Relaxed structures: amorphous SiO2/HfO2 with an oxide layer of 75% W and 25% Zr

Each slab has the added oxide between SiO2 below and HfO2 above. Learned potentials melted, quenched and relaxed it. DFT then relaxed only its middle, for up to 12 steps.

A slab (Hf24O118Si24W6Zr2), relaxed in r2SCAN:
174
Lattice="10.5 0 0 0 10.5 0 0 0 30" pbc="T T F"
O 4.976 3.59 5.112
O 7.311 4.863 5.164
O 5.118 6.359 5.173
O 6.064 8.851 5.225
O 5.819 0.955 5.314
O 8.28 0.032 5.445
O 8.697 2.614 5.418
O 0.345 1.408 5.491
O 3.318 1.573 5.591
Si 5.746 4.946 5.629
O 3.46 8.271 5.828
Si 6.719 10.214 5.849
Si 4.845 2.131 5.864
O 9.864 5.05 5.922
Si 5.002 7.804 5.902
Si 9.296 1.217 5.995
Si 8.514 4.124 5.976
Si 1.825 1.175 6.169
O 1.703 10.051 6.174
O 1.164 7.209 6.38
Si 2.095 8.552 6.654
Si 0.31 5.913 6.954
O 5.679 4.941 7.261
O 5.481 2.404 7.374
O 1.847 2.175 7.457
O 7.958 3.794 7.473
O 5.318 7.782 7.502
O 6.62 9.999 7.487
O 9.252 0.925 7.624
O 1.253 4.799 7.686
Si 6.4 3.652 7.945
O 9.771 6.56 7.979
O 2.117 8.838 8.253
Si 1.799 3.466 8.435
Si 5.643 9.071 8.436
O 8.858 8.914 8.653
O 4.357 10.012 8.754
Si 8.989 0.017 8.928
Si 9.399 7.463 9.292
O 3.067 3.876 9.353
Si 2.902 9.712 9.359
O 0.708 2.85 9.486
O 6.435 3.526 9.514
O 10.367 0.237 9.717
O 2.329 0.655 9.831
O 7.827 0.562 9.922
O 6.122 8.506 9.873
Si 0.904 1.381 10.122
O 8.338 6.495 10.065
O 0.024 7.721 10.474
O 2.999 8.658 10.535
Si 3.308 4.356 10.918
O 3.571 5.971 10.861
Si 6.226 3.559 11.095
O 4.653 3.589 11.418
Si 7.507 0.734 11.52
Si 3.324 7.431 11.511
Si 6.069 8.582 11.509
O 6.837 4.952 11.616
Si 7.859 6.189 11.588
O 0.589 1.695 11.692
O 6.924 2.239 11.746
O 6.39 10.116 11.903
O 2.145 3.972 11.954
Si 0.567 8.128 11.976
O 0.772 9.723 12.016
O 7.238 7.618 12.081
O 4.716 7.96 12.172
O 8.853 0.46 12.403
O 1.945 7.347 12.371
Si 10.467 0.468 12.647
O 8.929 5.85 12.752
O 10.053 7.98 13.223
O 3.341 1.706 13.335
Zr 1.519 2.775 13.474
O 0.549 0.977 14.034
O 9.995 3.369 14.194
O 6.014 0.976 14.325
W 8.954 6.942 14.369
W 4.688 2.045 14.493
O 5.248 3.799 14.482
O 7.233 6.429 14.725
O 2.189 3.534 15.134
O 9.933 5.976 15.366
O 8.799 8.543 15.458
O 3.543 8.534 15.704
W 9.255 3.056 15.768
Hf 6.016 5.217 15.824
O 3.777 5.616 15.886
O 8.83 1.316 15.967
O 7.775 4.036 15.964
O 4.031 1.845 16.149
Hf 3.308 3.766 16.712
W 3.482 7.258 16.811
Zr 8.786 9.897 16.839
O 10.432 3.428 17.035
O 5.577 6.867 17.013
O 5.344 3.914 17.192
O 1.707 7.115 17.256
O 6.897 10.38 17.489
O 0.141 10.432 17.608
O 2.313 4.436 18.269
O 3.887 7.828 18.541
O 9.109 8.586 18.563
O 4.301 10.164 18.569
O 1.854 1.786 18.785
O 7.105 2.027 18.833
O 7.195 5.39 18.758
O 10.082 5.45 18.891
Hf 0.439 7.311 18.931
W 5.93 0.323 18.983
O 4.724 1.996 18.973
O 9.931 1.902 19.113
Hf 0.595 3.651 19.074
O 4.621 5.353 19.141
Hf 5.823 6.972 19.102
Hf 5.919 3.723 19.194
O 1.498 9.102 19.203
W 0.729 0.369 19.277
O 6.338 8.938 19.441
O 1.89 6.796 20.176
Hf 3.418 9.033 20.217
Hf 8.553 5.448 20.343
Hf 3.309 1.964 20.417
Hf 8.413 2.044 20.426
Hf 3.16 5.337 20.449
Hf 8.222 8.812 20.426
O 7.365 0.267 20.478
O 2.029 3.619 20.635
O 9.978 0.022 20.684
O 2.138 0.272 20.68
O 7.36 3.753 20.696
O 7.281 7.041 20.659
O 9.867 3.736 20.818
O 9.801 7.293 20.766
O 4.702 0.186 20.863
O 4.624 3.61 20.892
O 4.513 7.278 20.861
O 3.483 1.941 22.498
O 8.734 1.937 22.498
O 3.486 5.434 22.493
O 8.733 5.439 22.493
O 8.732 8.949 22.489
O 3.483 8.95 22.491
O 0.759 1.939 22.697
O 6.009 1.936 22.687
O 0.756 5.436 22.69
O 6.007 5.432 22.694
O 0.756 8.94 22.687
O 6.006 8.935 22.69
Hf 4.89 0.186 22.979
Hf 10.14 0.189 22.982
Hf 4.891 3.682 22.984
Hf 10.142 3.685 22.985
Hf 4.896 7.184 22.98
Hf 10.143 7.189 22.977
Hf 2.227 1.937 24.084
Hf 7.474 1.933 24.08
Hf 2.228 5.436 24.076
Hf 7.479 5.433 24.079
Hf 2.227 8.941 24.074
Hf 7.479 8.938 24.076
O 3.52 7.19 24.446
O 8.771 7.19 24.446
O 1.075 0.186 24.508
O 3.517 0.189 24.453
O 6.323 0.186 24.505
O 8.765 0.185 24.454
O 1.078 3.69 24.511
O 3.518 3.688 24.457
O 6.326 3.681 24.509
O 8.766 3.688 24.453
O 1.081 7.188 24.499
O 6.332 7.184 24.505

A slab (Hf24O118Si24W6Zr2), relaxed in r2SCAN:
174
Lattice="10.5 0 0 0 10.5 0 0 0 31" pbc="T T F"
O 4.485 0.013 5.069
O 4.401 7.62 5.132
O 4.502 2.638 5.616
O 2.312 8.982 5.71
Si 3.951 9.093 5.668
O 3.802 5.15 5.811
Si 5.057 1.201 6.066
O 6.688 1.162 6.231
O 2.048 3.235 6.444
Si 4.222 6.594 6.413
Si 3.596 3.694 6.46
O 0.42 6.954 6.846
Si 1.615 8.083 6.919
O 8.996 0.065 7.118
O 10.227 4.294 7.069
O 4.698 9.013 7.132
O 5.656 6.439 7.155
O 8.428 6.353 7.345
O 2.917 7.122 7.328
Si 7.608 0.792 7.547
Si 0.862 3.185 7.544
O 4.47 0.941 7.584
Si 9.959 5.845 7.585
O 0.477 1.61 7.727
O 0.916 9.347 7.72
Si 10.395 0.1 7.981
O 4.059 3.789 8.008
Si 6.963 6.134 8.047
O 6.933 4.547 8.338
Si 5.059 10.08 8.28
O 8.03 2.126 8.419
O 6.671 10.283 8.446
O 1.39 3.783 8.971
O 10.393 5.873 9.141
Si 7.155 3.217 9.23
Si 3.021 3.989 9.307
O 6.699 7.113 9.324
O 10.197 0.027 9.562
O 5.829 2.407 9.706
O 4.361 9.787 9.725
O 3.385 5.438 9.938
O 8.305 9.021 10.248
O 3.417 2.953 10.483
O 7.902 3.713 10.593
Si 10.192 6.442 10.624
Si 7.555 7.648 10.585
O 0.205 7.995 10.632
Si 9.824 9.38 10.609
O 8.616 6.473 10.856
O 3.218 7.769 10.883
Si 4.861 2.46 11.019
Si 3.589 9.326 11.1
Si 3.611 6.273 11.31
O 2.181 10.13 11.371
O 4.588 1.133 11.841
O 0.278 5.5 11.807
O 5.683 3.451 12.024
Si 7.227 3.905 12.042
O 5.033 6.195 12.035
O 6.813 7.898 11.976
O 10.051 10.09 12.031
O 2.732 5.636 12.491
Si 1.062 10.287 12.546
O 4.368 9.343 12.55
O 7.279 5.332 12.77
Si 6.314 6.658 12.9
O 8.153 2.99 13.072
Si 1.297 5.285 13.051
O 1.118 1.254 13.182
W 4.424 0.385 13.679
O 1.313 3.8 13.685
O 1.301 9.117 13.661
O 3.422 2.023 14.065
O 6.014 0.636 14.208
Si 1.825 2.327 14.16
O 1.005 6.375 14.244
O 9.286 7.97 14.201
O 6.405 7.065 14.446
W 8.168 3.473 14.849
W 0.446 7.995 14.907
O 8.79 5.088 15.084
O 3.657 10.016 15.081
O 6.495 3.385 15.387
O 10.11 10.084 15.564
O 1.237 2.061 15.664
O 9.18 2.31 15.713
Zr 7.954 7.201 15.77
O 1.718 8.415 16.27
O 10.026 7.328 16.458
W 10.492 0.934 16.585
O 4.185 4.238 16.606
O 6.764 0.992 16.84
O 3.978 1.276 16.936
O 2.191 5.87 16.944
O 7.716 8.907 16.941
Hf 5.343 2.644 17.026
O 7.429 5.998 17.174
Hf 3.276 9.95 17.175
O 1.33 0.158 17.507
O 5.181 9.291 17.616
W 6.742 10.101 17.908
O 9.348 0.977 17.989
W 3.292 4.962 18.009
Hf 1.008 7.212 18.006
O 6.872 3.432 18.195
O 10.103 5.79 18.603
O 2.032 3.685 18.695
O 4.414 6.122 18.729
Hf 8.121 5.15 18.783
O 2.603 8.496 18.763
O 4.416 3.142 18.958
O 0.017 8.642 19.102
O 9.307 3.491 19.181
O 3.22 0.331 19.316
O 5.933 0.781 19.341
O 0.903 1.515 19.604
O 2.017 6.095 19.579
O 7.842 9.802 19.559
O 7.899 6.922 19.905
Hf 1.457 9.976 19.908
Zr 2.832 2.157 20.014
Hf 6.173 2.958 20.019
Hf 0.504 4.478 19.991
Hf 9.387 1.625 20.083
O 5.328 8.348 20.332
O 6.887 4.769 20.492
Hf 9.082 8.425 20.464
Hf 3.422 7.465 20.554
O 7.467 1.828 21.123
Hf 6.223 10.105 21.11
O 10.09 10.287 21.14
O 4.46 5.725 21.297
O 10.441 5.716 21.333
Hf 6.301 6.669 21.251
O 10.158 2.893 21.371
O 2.174 3.744 21.37
O 1.885 8.65 21.361
O 4.926 2.914 21.68
O 2.179 1.052 21.806
O 7.407 8.575 21.932
O 4.762 0.286 22.143
O 9.881 7.898 22.3
O 4.199 7.871 22.522
Hf 3.724 4.398 22.716
Hf 0.988 2.571 22.812
Hf 0.563 6.125 23.148
O 6.97 6.321 23.105
Hf 0.493 9.539 23.087
Hf 6.354 2.423 23.151
O 7.148 0.504 23.256
O 2.604 5.874 23.401
Hf 3.507 0.783 23.636
O 0.197 4.208 23.682
Hf 8.37 7.826 23.717
O 0.156 1.04 23.778
O 2.755 2.711 23.808
O 5.389 4.335 23.91
O 2.222 9.838 23.939
O 8.177 2.914 23.973
O 1.135 7.749 24.187
Hf 3.227 7.907 24.191
O 9.312 9.505 24.334
O 9.433 6.248 24.423
O 5.223 1.526 24.459
Hf 8.945 1.164 24.894
Hf 6.031 6.048 24.933
O 4.343 9.639 24.891
Hf 6.263 10.091 24.873
O 6.829 8.119 25.043
Hf 9.069 4.291 25.108
O 4.277 6.779 25.435
O 7.415 5.049 25.907
O 9.668 2.635 26.012
O 7.503 0.472 26.063

A slab (Hf24O118Si24W6Zr2), relaxed in r2SCAN:
174
Lattice="10.5 0 0 0 10.5 0 0 0 30" pbc="T T F"
O 0.985 2.749 5.093
O 1.237 5.369 5.219
O 4.037 5.784 5.291
O 2.299 7.861 5.444
O 2.121 0.061 5.467
O 10.129 0.573 5.468
O 9.185 4.072 5.675
Si 1.067 1.28 5.802
Si 0.334 4.105 5.79
O 6.572 4.59 5.778
Si 2.515 6.272 5.768
O 6.233 7.219 5.838
O 8.583 8.67 5.772
O 7.373 2.01 5.855
Si 5.492 5.781 6.104
Si 7.741 3.559 6.306
Si 1.964 9.177 6.342
O 6.373 9.893 6.312
Si 9.562 9.841 6.38
Si 7.108 8.425 6.471
Si 7.122 0.737 6.87
O 0.416 9.106 6.892
O 8.574 0.166 7.397
O 1.441 1.63 7.371
O 0.587 4.054 7.391
O 2.531 6.176 7.385
O 5.068 5.57 7.665
O 2.905 9.26 7.668
O 3.155 3.699 7.935
O 7.752 3.458 7.962
O 7.347 8.009 8.03
O 6.284 1.317 8.126
Si 1.657 3.068 8.107
Si 3.575 5.255 8.219
Si 6.75 2.639 8.946
O 5.334 3.318 9.268
Si 2.976 9.243 9.255
O 3.757 7.825 9.544
Si 7.783 8.553 9.528
O 9.323 9.093 9.496
O 1.188 2.979 9.66
O 4.015 10.392 9.79
O 3.74 5.186 9.853
O 1.488 9.411 9.887
O 6.639 9.646 9.935
O 7.491 2.48 10.38
Si 4.508 3.866 10.535
Si 10.496 9.418 10.567
O 7.851 7.472 10.726
Si 5.285 10.017 10.743
Si 4.324 7.359 11.002
O 3.292 2.997 11.136
O 10.125 0.358 11.243
Si 1.695 3.196 11.176
O 7.838 4.961 11.247
O 5.604 6.405 11.164
Si 7.203 3.518 11.61
O 5.597 3.81 11.738
O 1.308 4.715 11.743
Si 7.157 6.373 11.68
O 3.043 6.793 11.736
O 4.775 8.772 11.673
O 0.017 8.347 11.793
O 5.552 0.621 11.898
O 1.075 2.223 12.277
Si 0.203 0.924 12.664
O 7.796 2.978 12.981
W 2.117 5.798 13.011
O 1.145 10.226 13.238
O 7.261 6.464 13.301
Si 0.594 8.681 13.293
O 6.92 9.204 13.341
O 3.591 4.933 13.44
O 1.722 7.564 13.582
W 5.834 10.459 13.674
O 9.586 1.325 13.766
O 4.527 2.03 13.797
Si 8.257 2.112 14.274
O 1.218 5.248 14.521
O 10.042 8.573 14.47
O 7.009 1.058 14.559
O 5.899 4.657 14.608
O 4.61 9.739 14.735
W 4.479 3.449 14.784
W 7.026 6.119 15.199
O 2.807 3.647 15.446
O 8.293 2.969 15.614
O 8.683 6.569 15.625
O 5.955 7.383 15.674
O 3.072 6.895 15.837
O 5.242 2.78 16.251
W 2.106 5.349 16.292
Hf 9.951 8.184 16.38
O 8.148 9.082 16.585
Zr 4.115 8.528 16.698
O 0.836 6.764 16.899
O 7.074 5.134 16.955
O 0.312 9.802 17.062
Zr 7.009 2.894 17.269
O 0.933 4.469 17.357
O 3.515 4.987 17.434
O 5.542 9.951 17.356
O 7.68 1.029 17.564
O 2.989 9.832 17.698
W 7.381 9.807 18.048
O 4.585 7.522 18.343
O 7.049 7.849 18.478
Hf 0.791 0.383 18.58
O 9.962 1.862 18.686
O 5.505 2.027 18.674
O 9.513 7.246 18.714
Hf 7.71 5.887 18.846
Hf 4.327 0.331 18.941
Hf 0.591 5.864 18.899
O 2.495 1.517 18.974
O 7.388 3.685 19.125
O 2.247 7.066 19.09
Hf 3.85 5.665 19.297
O 8.816 9.805 19.27
O 9.484 4.801 19.609
O 5.928 5.82 19.644
O 6.253 9.928 19.685
O 1.948 4.571 19.753
Hf 5.725 7.99 20.104
O 0.801 9.528 20.09
Hf 9.358 2.844 20.232
O 3.943 9.359 20.285
Hf 5.904 2.835 20.433
O 4.267 4.01 20.433
Hf 2.528 2.824 20.513
Hf 9.464 8.327 20.491
Hf 2.343 8.286 20.644
O 4.253 1.538 20.884
O 7.696 1.917 20.94
O 0.528 7.026 20.922
O 7.737 7.268 20.851
O 0.651 2.122 20.97
O 4.024 6.935 20.956
O 2.394 5.181 22.538
O 5.903 5.186 22.534
O 9.4 5.186 22.541
O 2.396 10.43 22.536
O 5.905 10.433 22.534
O 9.406 10.432 22.53
O 2.399 2.454 22.736
O 5.901 2.457 22.726
O 9.4 2.46 22.728
O 2.409 7.706 22.733
O 5.908 7.71 22.725
O 9.411 7.707 22.733
Hf 0.647 1.339 23.019
Hf 4.151 1.342 23.021
Hf 7.653 1.342 23.015
Hf 0.657 6.59 23.026
Hf 4.157 6.593 23.02
Hf 7.657 6.593 23.02
Hf 2.399 3.925 24.121
Hf 5.902 3.927 24.115
Hf 9.4 3.926 24.121
Hf 2.409 9.175 24.122
Hf 5.91 9.175 24.116
Hf 9.411 9.178 24.117
O 0.646 2.773 24.548
O 4.154 2.777 24.546
O 7.649 2.776 24.544
O 0.651 5.215 24.498
O 4.15 5.217 24.488
O 7.649 5.218 24.493
O 4.164 8.025 24.548
O 7.657 8.026 24.546
O 0.652 10.464 24.491
O 4.154 10.466 24.49
O 7.662 10.466 24.485
O 0.662 8.022 24.553

A slab (Hf24O118Si24W6Zr2), relaxed in r2SCAN:
174
Lattice="10.5 0 0 0 10.5 0 0 0 30" pbc="T T F"
O 5.09 1.649 5.068
O 2.459 2.173 5.083
O 3.092 10.142 5.05
O 7.808 2.2 5.333
O 2.63 7.328 5.357
Si 3.602 1.123 5.553
O 10.441 2.784 5.648
O 6.095 4.151 5.594
O 2.141 4.635 5.741
O 9.418 0.23 5.811
Si 6.279 2.517 5.785
O 0.182 6.115 5.803
Si 3.26 8.761 5.9
Si 1.507 3.139 5.98
Si 9.194 1.832 6.109
Si 1.749 6.162 6.133
O 4.846 8.746 6.124
O 8.343 5.433 6.24
O 9.32 8.074 6.367
O 6.265 6.781 6.54
Si 6.777 5.261 6.585
Si 9.443 6.507 6.739
O 7.219 9.412 6.663
Si 8.832 9.543 6.764
Si 6.088 8.315 7.03
O 3.617 1.126 7.184
O 6.202 2.205 7.383
O 2.619 8.9 7.378
O 1.699 2.822 7.575
O 8.988 1.961 7.734
O 1.749 6.509 7.741
O 6.53 4.688 8.085
Si 3.077 2.262 8.211
O 4.138 3.494 8.311
O 9.324 9.931 8.262
O 9.465 6.393 8.371
Si 5.746 3.326 8.461
Si 2.61 7.685 8.453
O 5.972 8.357 8.663
O 3.969 6.852 8.767
Si 9.247 0.899 8.942
O 3.014 1.578 9.648
Si 5.317 7.275 9.633
Si 8.387 6.402 9.728
O 0.091 1.307 9.762
O 2.287 8.417 9.845
O 6.128 2.873 9.946
O 6.673 6.385 9.857
O 8.062 0.797 10.039
O 8.757 7.838 10.381
O 8.65 5.226 10.866
O 4.647 7.897 10.995
Si 3.227 1.359 11.226
Si 3.221 8.697 11.156
Si 0.38 0.986 11.33
O 0.576 9.884 11.426
O 3.569 10.27 11.422
Si 5.944 2.813 11.549
Si 8.081 0.683 11.66
O 4.388 2.341 11.82
O 1.75 1.68 11.864
Si 8.523 8.098 11.971
O 6.41 4.287 12.104
O 7.944 9.619 12.13
O 9.517 1.307 12.165
O 6.876 1.629 12.181
Si 7.749 5.257 12.278
O 2.272 8.13 12.358
O 7.544 6.898 12.519
Si 0.808 8.812 12.608
O 9.998 7.869 12.669
O 8.447 4.739 13.661
O 0.942 9.657 13.998
O 1.998 4.66 14.742
O 8.669 9.174 14.907
O 1.565 7.6 15.256
O 6.538 3.554 15.515
O 7.566 6.76 15.629
Zr 8.331 4.854 15.654
W 1.399 9.392 15.776
W 1.514 5.773 15.923
O 0.036 0.296 15.981
O 10.217 5.644 15.967
O 6.13 9.735 15.995
O 3.014 10.116 15.973
O 3.642 6.554 16.122
W 7.572 8.551 16.055
O 9.628 2.978 16.482
O 4.766 1.868 17.004
W 6.069 3.146 17.169
W 10.332 1.551 17.259
Hf 4.677 10.271 17.329
O 6.051 7.683 17.423
O 1.069 8.816 17.442
O 1.962 5.106 17.52
O 7.294 1.865 17.55
O 7.506 4.598 17.6
O 5.012 4.855 17.559
W 4.564 6.636 17.63
O 1.542 1.743 17.657
O 8.342 8.861 17.654
O 3.751 8.537 17.982
O 9.437 0.834 18.656
O 3.754 0.297 19.111
O 3.471 6.474 19.179
O 6.252 10.177 19.151
O 6.048 3.156 19.342
O 3.342 3.283 19.447
O 8.559 6.644 19.371
Hf 7.288 8.247 19.396
Zr 2.131 8.457 19.362
O 0.793 3.278 19.496
O 5.999 6.563 19.526
O 0.952 6.774 19.474
Hf 7.485 1.53 19.618
O 8.553 3.235 19.568
O 1.223 10.246 19.623
Hf 2.071 4.9 19.66
Hf 7.465 4.946 19.7
Hf 2.227 1.607 19.752
O 8.87 8.794 20.581
O 3.629 8.542 20.84
Hf 4.846 10.296 20.85
Hf 4.725 3.264 20.95
Hf 10.008 6.795 20.885
Hf 9.969 3.247 20.991
Hf 4.688 6.742 21.021
Hf 10.195 10.262 20.96
O 8.876 1.321 21.121
O 3.568 5.035 21.202
O 8.889 5.039 21.215
O 6.181 1.437 21.285
O 3.632 1.479 21.279
O 6.164 8.492 21.292
O 0.918 1.556 21.399
O 6.141 4.886 21.393
O 0.872 5.026 21.371
O 0.823 8.459 21.409
O 10.255 3.237 23.04
O 10.258 6.739 23.041
O 10.26 10.242 23.039
O 5.005 3.231 23.053
O 5.007 6.728 23.053
O 5.01 10.237 23.051
O 2.285 3.241 23.237
O 2.287 6.739 23.237
O 7.535 6.734 23.248
O 2.289 10.236 23.235
O 7.538 10.235 23.245
O 7.532 3.232 23.253
Hf 1.172 1.488 23.519
Hf 6.421 1.482 23.54
Hf 1.171 4.989 23.521
Hf 6.421 4.983 23.539
Hf 1.172 8.489 23.521
Hf 6.424 8.484 23.535
Hf 3.754 3.236 24.634
Hf 9.013 3.233 24.632
Hf 3.754 6.735 24.634
Hf 9.011 6.735 24.631
Hf 3.755 10.235 24.632
Hf 9.013 10.235 24.63
O 2.609 1.487 25.048
O 5.051 1.482 25.012
O 10.308 1.488 24.997
O 5.052 4.98 25.012
O 10.307 4.986 24.998
O 5.05 8.484 25.002
O 10.306 8.49 24.996
O 7.866 1.482 25.065
O 2.608 4.989 25.053
O 7.867 4.986 25.061
O 2.608 8.487 25.056
O 7.865 8.486 25.061

A slab (Hf24O118Si24W6Zr2), relaxed in r2SCAN:
174
Lattice="10.5 0 0 0 10.5 0 0 0 31" pbc="T T F"
O 4.387 8.602 5.489
O 2.157 7.042 5.629
O 7.006 9.18 5.654
O 1.742 9.541 5.707
O 4.971 0.527 5.899
O 9.665 8.575 5.916
Si 2.89 8.423 6.064
Si 5.517 9.542 6.205
O 5.868 2.868 6.343
O 10.315 5.756 6.308
O 10.125 0.453 6.436
O 2.182 4.626 6.368
O 7.888 6.806 6.412
O 8.047 4.34 6.513
Si 8.16 8.385 6.487
Si 0.329 9.527 6.526
Si 1.388 6 6.606
O 3.144 2.26 6.651
Si 4.702 1.822 6.81
O 0.4 2.81 6.827
Si 8.85 5.644 6.977
Si 1.938 3.24 7.131
Si 7.188 3.207 7.235
Si 9.874 1.693 7.408
O 8.286 2.009 7.391
O 3.113 8.473 7.681
O 5.635 9.435 7.819
O 1.496 6.551 8.137
O 8.072 8.752 8.082
O 0.643 9.047 8.064
O 4.987 1.571 8.402
O 8.966 5.626 8.6
Si 1.843 8.073 8.605
O 1.97 3.516 8.716
O 6.578 3.609 8.705
O 10.328 1.296 8.893
Si 6.776 9.222 8.945
Si 5.542 2.639 9.517
O 7.359 10.476 9.796
O 6.08 8.213 10
Si 2.59 3.112 10.146
O 4.195 3.263 10.12
Si 9.18 5.775 10.165
O 2.028 8.264 10.191
Si 0.321 1.274 10.42
O 0.277 5.846 10.401
O 1.92 1.649 10.501
O 6.299 2.049 10.838
O 8.578 4.442 10.868
O 8.489 7.016 10.921
O 10.3 10.396 11.094
Si 6.827 0.574 11.198
O 2.197 4.205 11.24
O 10.059 2.392 11.299
Si 5.551 8.493 11.518
Si 1.164 5.352 11.655
O 5.651 10.114 11.738
O 4.064 8.012 11.755
Si 2.452 8.059 11.772
Si 9.421 3.672 11.999
O 1.944 6.593 12.269
O 8.009 0.673 12.357
Si 8.13 7.405 12.467
O 6.559 7.771 12.536
Si 9.459 10.261 12.484
O 0.09 4.611 12.623
O 9.006 8.743 12.745
O 1.907 9.112 12.838
O 8.501 3.369 13.275
O 8.42 6.264 13.56
O 10.357 0.26 13.705
O 5.414 1.333 14.034
Zr 7.285 2.158 14.348
O 5.948 3.89 14.525
O 4.933 6.555 14.622
Hf 1.228 9.626 14.678
O 2.942 2.958 14.938
Zr 8.871 4.989 15.027
O 2.967 0.078 15.091
O 0.741 7.826 15.145
W 4.005 1.536 15.176
O 0.407 5.142 15.159
O 8.228 0.733 15.333
W 5.443 5.251 15.587
O 8.291 3.17 15.8
O 0.344 2.704 15.994
Si 0.5 6.551 16.07
O 7.133 5.591 16.3
O 0.157 0.052 16.359
W 9.605 1.484 16.396
Hf 1.966 4.13 16.476
O 9.396 6.508 16.463
O 4.06 4.734 16.589
O 4.673 1.652 16.742
O 1.601 6.037 17.106
O 2.42 8.833 17.168
O 9.039 1.684 18.064
O 1.964 3.266 18.127
Hf 8.136 6.351 18.14
O 6.27 7.031 18.353
O 8.904 4.606 18.549
O 4.966 9.484 18.473
O 9.284 8.054 18.574
W 3.274 8.964 18.674
Hf 8.658 2.968 19.69
O 2.609 10.245 19.686
O 6.845 1.873 19.82
O 3.683 7.545 19.799
Hf 5.92 8.198 19.901
O 7.457 9.655 19.885
O 10.343 10.16 19.94
O 3.705 2.035 19.982
O 0.741 5.274 19.958
Hf 2.034 3.313 20.123
O 3.723 4.616 20.13
O 0.115 2.546 20.168
O 7.008 4.331 20.158
W 9.169 8.84 20.196
O 7.77 7.161 20.373
Hf 5.314 3.13 20.506
O 10.117 7.536 21.14
Hf 3.502 0.56 21.496
Hf 7.046 0.609 21.453
Hf 3.715 6.033 21.5
O 5.508 6.969 21.489
Hf 0.218 0.922 21.566
O 8.749 1.768 21.561
Hf 7.155 5.675 21.569
W 0.459 5.913 21.561
O 5.321 9.745 21.607
O 1.958 1.93 21.725
O 5.38 1.785 21.949
O 9.139 4.988 21.869
O 1.93 6.977 21.861
O 1.814 4.505 22.017
O 8.793 9.668 21.988
O 5.366 4.545 22.066
O 1.847 9.961 22.071
O 0.161 0.463 23.638
O 3.66 0.458 23.639
O 7.155 0.461 23.642
O 0.153 5.712 23.642
O 3.654 5.712 23.644
O 7.155 5.709 23.643
O 0.154 3.186 23.836
O 3.657 3.184 23.83
O 7.152 3.184 23.834
O 0.151 8.435 23.837
O 3.654 8.433 23.84
O 7.158 8.431 23.831
Hf 1.905 4.302 24.122
Hf 5.403 4.303 24.125
Hf 8.903 4.301 24.125
Hf 1.904 9.549 24.122
Hf 5.407 9.549 24.123
Hf 8.904 9.551 24.122
Hf 0.156 1.714 25.223
Hf 3.657 1.714 25.221
Hf 7.153 1.716 25.225
Hf 0.149 6.964 25.228
Hf 3.651 6.963 25.23
Hf 7.155 6.965 25.227
O 1.909 0.418 25.594
O 5.408 0.421 25.596
O 8.908 0.424 25.59
O 1.908 2.86 25.646
O 1.902 5.668 25.598
O 5.401 5.671 25.599
O 8.902 5.671 25.598
O 5.402 2.864 25.652
O 8.902 2.864 25.652
O 1.898 8.11 25.652
O 5.407 8.113 25.65
O 8.9 8.116 25.657
